Relaxed structures from a DFT study of CH3CHCH2 adsorbed on Si-terminated TaSi2(10-12)

They can include metastable forms and reference structures, such as a clean host or a free molecule. Learned potentials proposed many of the starting structures, and made any amorphous part.

A slab (C3H6Si60Ta27), relaxed in rev-vdW-DF2 with the first 45 atoms held:
96
Lattice="14.3049 0 0 -4.6427 10.6756 0 0 0 25" pbc="T T F"
Si 10.787 1.638 6
Si 6.519 2.264 6.038
Si -0.298 5.197 6
Si 9.74 5.822 6.038
Si 2.923 8.755 6
Si -1.344 9.381 6.038
Si 13.721 0.529 6.488
Si 2.636 4.087 6.488
Si 5.857 7.646 6.488
Ta 8.317 0.564 6.88
Si 4.068 1.101 6.86
Ta 11.538 4.123 6.88
Si 7.289 4.66 6.86
Ta 0.454 7.681 6.88
Si 10.509 8.218 6.86
Ta 0.257 3.004 7.31
Ta 3.478 6.563 7.31
Ta 6.698 10.121 7.31
Ta 1.67 0.107 7.74
Ta 4.891 3.665 7.74
Ta 8.112 7.224 7.74
Si 9.069 3.049 7.759
Si -2.015 6.607 7.759
Si 1.205 10.166 7.759
Si 12.182 1.921 8.132
Si 1.098 5.48 8.132
Si 4.319 9.038 8.132
Si 6.761 2.045 8.581
Si 2.493 2.671 8.62
Si 9.981 5.604 8.581
Si 5.714 6.229 8.62
Si -1.103 9.162 8.581
Si 8.935 9.788 8.62
Si 9.695 0.936 9.069
Si -1.389 4.494 9.069
Si 1.831 8.053 9.069
Si 0.042 1.508 9.442
Si 3.263 5.067 9.442
Si 6.483 8.625 9.442
Ta 4.291 0.971 9.461
Ta 7.512 4.53 9.461
Ta 10.733 8.088 9.461
Ta 10.536 3.411 9.891
Ta -0.548 6.97 9.891
Ta 2.672 10.528 9.891
Ta 11.947 0.515 10.298
Si 5.057 3.456 10.308
Ta 0.871 4.074 10.3
Si 8.268 7.002 10.309
Ta 4.088 7.622 10.29
Si -2.829 10.558 10.298
Si 8.184 2.327 10.687
Si 11.401 5.886 10.695
Si 0.316 9.437 10.686
Si 12.777 3.086 11.172
Si 1.689 6.635 11.172
Si 9.138 9.575 11.244
Si 4.92 10.19 11.166
Si 2.693 2.464 11.289
Si 5.927 6.022 11.257
Si 8.876 4.927 11.716
Si -2.221 8.48 11.711
Si 5.641 1.356 11.767
Ta 0.281 1.413 12.018
Ta 3.506 4.987 12.017
Ta 6.733 8.522 12.025
Si 10.411 1.923 12.199
Si -0.693 5.482 12.218
Si 2.552 9.049 12.229
Ta 3.298 0.212 12.344
Ta 6.562 3.791 12.374
Ta 9.765 7.351 12.378
Ta 7.948 0.923 12.805
Ta 11.137 4.477 12.837
Ta 0.049 8.031 12.817
Si 12.212 0.266 12.941
Si 1.106 3.833 12.94
Si 4.337 7.385 12.932
Si 4.216 2.765 13.235
Si 7.37 6.227 13.243
Si -3.75 9.791 13.239
Si 12.741 2.628 13.574
Si 8.876 3.302 13.611
Si 1.682 6.217 13.583
Si -2.209 6.883 13.625
Si 4.902 9.754 13.567
Si 0.952 10.424 13.647
H 3.046 0.795 14.443
C 3.809 1.597 14.744
C 5.076 0.831 15.181
H 5.863 1.514 15.535
H 2.152 2.789 15.553
C 3.095 2.328 15.889
H 4.829 0.142 16.009
H 3.74 3.126 16.286
H 2.863 1.628 16.708

A slab (C3H6Si60Ta27), relaxed in rev-vdW-DF2 with the first 45 atoms held:
96
Lattice="14.3049 0 0 -4.6427 10.6756 0 0 0 25" pbc="T T F"
Si 10.787 1.638 6
Si 6.519 2.264 6.038
Si -0.298 5.197 6
Si 9.74 5.822 6.038
Si 2.923 8.755 6
Si -1.344 9.381 6.038
Si 13.721 0.529 6.488
Si 2.636 4.087 6.488
Si 5.857 7.646 6.488
Ta 8.317 0.564 6.88
Si 4.068 1.101 6.86
Ta 11.538 4.123 6.88
Si 7.289 4.66 6.86
Ta 0.454 7.681 6.88
Si 10.509 8.218 6.86
Ta 0.257 3.004 7.31
Ta 3.478 6.563 7.31
Ta 6.698 10.121 7.31
Ta 1.67 0.107 7.74
Ta 4.891 3.665 7.74
Ta 8.112 7.224 7.74
Si 9.069 3.049 7.759
Si -2.015 6.607 7.759
Si 1.205 10.166 7.759
Si 12.182 1.921 8.132
Si 1.098 5.48 8.132
Si 4.319 9.038 8.132
Si 6.761 2.045 8.581
Si 2.493 2.671 8.62
Si 9.981 5.604 8.581
Si 5.714 6.229 8.62
Si -1.103 9.162 8.581
Si 8.935 9.788 8.62
Si 9.695 0.936 9.069
Si -1.389 4.494 9.069
Si 1.831 8.053 9.069
Si 0.042 1.508 9.442
Si 3.263 5.067 9.442
Si 6.483 8.625 9.442
Ta 4.291 0.971 9.461
Ta 7.512 4.53 9.461
Ta 10.733 8.088 9.461
Ta 10.536 3.411 9.891
Ta -0.548 6.97 9.891
Ta 2.672 10.528 9.891
Ta 11.947 0.515 10.298
Si 5.057 3.456 10.308
Ta 0.871 4.074 10.3
Si 8.268 7.002 10.308
Ta 4.088 7.622 10.29
Si -2.829 10.558 10.298
Si 8.184 2.327 10.686
Si 11.401 5.886 10.695
Si 0.316 9.437 10.686
Si 12.777 3.086 11.172
Si 1.689 6.635 11.172
Si 9.138 9.576 11.245
Si 4.92 10.191 11.166
Si 2.693 2.465 11.289
Si 5.927 6.022 11.257
Si 8.877 4.927 11.715
Si -2.221 8.48 11.711
Si 5.641 1.356 11.766
Ta 0.281 1.413 12.018
Ta 3.506 4.987 12.017
Ta 6.732 8.522 12.025
Si 10.41 1.923 12.199
Si -0.693 5.482 12.218
Si 2.553 9.049 12.23
Ta 3.298 0.212 12.344
Ta 6.563 3.791 12.373
Ta 9.765 7.351 12.378
Ta 7.948 0.924 12.805
Ta 11.137 4.477 12.837
Ta 0.048 8.031 12.817
Si 12.211 0.266 12.941
Si 1.107 3.833 12.94
Si 4.336 7.385 12.933
Si 4.218 2.766 13.234
Si 7.37 6.227 13.243
Si -3.749 9.791 13.239
Si 12.74 2.628 13.574
Si 8.876 3.303 13.611
Si 1.683 6.218 13.583
Si -2.209 6.882 13.625
Si 4.903 9.755 13.567
Si 0.952 10.424 13.646
H 3.049 0.8 14.449
C 3.814 1.6 14.745
C 5.08 0.833 15.179
H 5.87 1.516 15.531
H 2.167 2.804 15.558
C 3.108 2.338 15.892
H 4.835 0.146 16.01
H 3.76 3.133 16.285
H 2.875 1.641 16.713

A slab (C3H6Si60Ta27), relaxed in rev-vdW-DF2 with the first 45 atoms held:
96
Lattice="14.3049 0 0 -4.6427 10.6756 0 0 0 25" pbc="T T F"
Si 10.787 1.638 6
Si 6.519 2.264 6.038
Si -0.298 5.197 6
Si 9.74 5.822 6.038
Si 2.923 8.755 6
Si -1.344 9.381 6.038
Si 13.721 0.529 6.488
Si 2.636 4.087 6.488
Si 5.857 7.646 6.488
Ta 8.317 0.564 6.88
Si 4.068 1.101 6.86
Ta 11.538 4.123 6.88
Si 7.289 4.66 6.86
Ta 0.454 7.681 6.88
Si 10.509 8.218 6.86
Ta 0.257 3.004 7.31
Ta 3.478 6.563 7.31
Ta 6.698 10.121 7.31
Ta 1.67 0.107 7.74
Ta 4.891 3.665 7.74
Ta 8.112 7.224 7.74
Si 9.069 3.049 7.759
Si -2.015 6.607 7.759
Si 1.205 10.166 7.759
Si 12.182 1.921 8.132
Si 1.098 5.48 8.132
Si 4.319 9.038 8.132
Si 6.761 2.045 8.581
Si 2.493 2.671 8.62
Si 9.981 5.604 8.581
Si 5.714 6.229 8.62
Si -1.103 9.162 8.581
Si 8.935 9.788 8.62
Si 9.695 0.936 9.069
Si -1.389 4.494 9.069
Si 1.831 8.053 9.069
Si 0.042 1.508 9.442
Si 3.263 5.067 9.442
Si 6.483 8.625 9.442
Ta 4.291 0.971 9.461
Ta 7.512 4.53 9.461
Ta 10.733 8.088 9.461
Ta 10.536 3.411 9.891
Ta -0.548 6.97 9.891
Ta 2.672 10.528 9.891
Ta 11.956 0.516 10.303
Si 5.046 3.442 10.309
Ta 0.867 4.063 10.29
Si 8.257 6.999 10.299
Ta 4.084 7.632 10.298
Si -2.806 10.57 10.309
Si 8.181 2.328 10.694
Si 11.401 5.879 10.686
Si 0.321 9.444 10.688
Si 12.773 3.08 11.173
Si 5.917 6.016 11.242
Si 1.699 6.632 11.169
Si 4.913 10.205 11.171
Si 2.707 2.46 11.258
Si 9.134 9.579 11.281
Si 5.655 1.368 11.717
Si 8.865 4.923 11.709
Si -2.224 8.47 11.773
Ta 0.283 1.428 12.016
Ta 3.512 4.962 12.024
Ta 6.72 8.53 12.017
Si 10.395 1.923 12.22
Si -0.668 5.489 12.228
Si 2.551 9.039 12.201
Ta 9.745 7.332 12.348
Ta 3.34 0.229 12.378
Ta 6.546 3.792 12.377
Ta 7.918 0.921 12.837
Ta 11.134 4.479 12.818
Ta 0.084 8.039 12.809
Si 12.195 0.273 12.946
Si 1.116 3.825 12.932
Si 4.347 7.378 12.942
Si 4.148 2.668 13.246
Si 7.332 6.23 13.238
Si -3.658 9.881 13.229
Si 12.763 2.659 13.583
Si 8.878 3.326 13.623
Si 1.683 6.194 13.572
Si 4.872 9.742 13.571
Si 1.02 10.415 13.605
Si -2.258 6.876 13.676
H 9.343 7.929 14.397
C 10.176 8.664 14.672
C -2.943 7.854 15.241
H 9.632 9.243 15.446
H -1.561 9.524 15.522
H 10.941 7.037 15.859
C -1.993 8.687 16.092
H -1.159 8.079 16.474
H -2.527 9.114 16.959

A slab (C3H6Si60Ta27), relaxed in rev-vdW-DF2 with the first 45 atoms held:
96
Lattice="14.3049 0 0 -4.6427 10.6756 0 0 0 25" pbc="T T F"
Si 10.787 1.638 6
Si 6.519 2.264 6.038
Si -0.298 5.197 6
Si 9.74 5.822 6.038
Si 2.923 8.755 6
Si -1.344 9.381 6.038
Si 13.721 0.529 6.488
Si 2.636 4.087 6.488
Si 5.857 7.646 6.488
Ta 8.317 0.564 6.88
Si 4.068 1.101 6.86
Ta 11.538 4.123 6.88
Si 7.289 4.66 6.86
Ta 0.454 7.681 6.88
Si 10.509 8.218 6.86
Ta 0.257 3.004 7.31
Ta 3.478 6.563 7.31
Ta 6.698 10.121 7.31
Ta 1.67 0.107 7.74
Ta 4.891 3.665 7.74
Ta 8.112 7.224 7.74
Si 9.069 3.049 7.759
Si -2.015 6.607 7.759
Si 1.205 10.166 7.759
Si 12.182 1.921 8.132
Si 1.098 5.48 8.132
Si 4.319 9.038 8.132
Si 6.761 2.045 8.581
Si 2.493 2.671 8.62
Si 9.981 5.604 8.581
Si 5.714 6.229 8.62
Si -1.103 9.162 8.581
Si 8.935 9.788 8.62
Si 9.695 0.936 9.069
Si -1.389 4.494 9.069
Si 1.831 8.053 9.069
Si 0.042 1.508 9.442
Si 3.263 5.067 9.442
Si 6.483 8.625 9.442
Ta 4.291 0.971 9.461
Ta 7.512 4.53 9.461
Ta 10.733 8.088 9.461
Ta 10.536 3.411 9.891
Ta -0.548 6.97 9.891
Ta 2.672 10.528 9.891
Ta 11.947 0.515 10.299
Si 5.057 3.455 10.308
Ta 0.871 4.075 10.303
Si 8.268 7.001 10.309
Ta 4.088 7.622 10.29
Si -2.828 10.557 10.299
Si 8.185 2.328 10.688
Si 11.402 5.887 10.695
Si 0.316 9.437 10.687
Si 12.777 3.087 11.173
Si 1.689 6.637 11.173
Si 9.138 9.576 11.243
Si 4.92 10.191 11.167
Si 2.692 2.464 11.282
Si 5.927 6.021 11.256
Si 8.876 4.927 11.716
Si -2.22 8.482 11.709
Si 5.644 1.353 11.764
Ta 0.281 1.413 12.019
Ta 3.505 4.987 12.016
Ta 6.733 8.522 12.025
Si 10.411 1.923 12.2
Si -0.691 5.48 12.22
Si 2.554 9.047 12.228
Ta 3.303 0.217 12.346
Ta 6.561 3.79 12.376
Ta 9.766 7.352 12.378
Ta 7.948 0.924 12.806
Ta 11.137 4.477 12.837
Ta 0.048 8.033 12.818
Si 12.213 0.264 12.941
Si 1.114 3.829 12.948
Si 4.338 7.384 12.934
Si 4.212 2.761 13.223
Si 7.369 6.228 13.243
Si -3.751 9.79 13.239
Si 12.737 2.627 13.573
Si 8.876 3.302 13.611
Si 1.678 6.216 13.582
Si -2.208 6.883 13.624
Si 4.902 9.753 13.568
Si 0.962 10.421 13.649
H 3.01 0.766 14.459
C 3.81 1.551 14.687
C 5.052 0.801 15.214
H 5.84 1.521 15.49
H 3.275 2.121 15.474
H -0.68 9.827 16.142
C 0.075 10.584 16.409
H 0.967 10.053 16.774
H 4.318 0.512 17.241
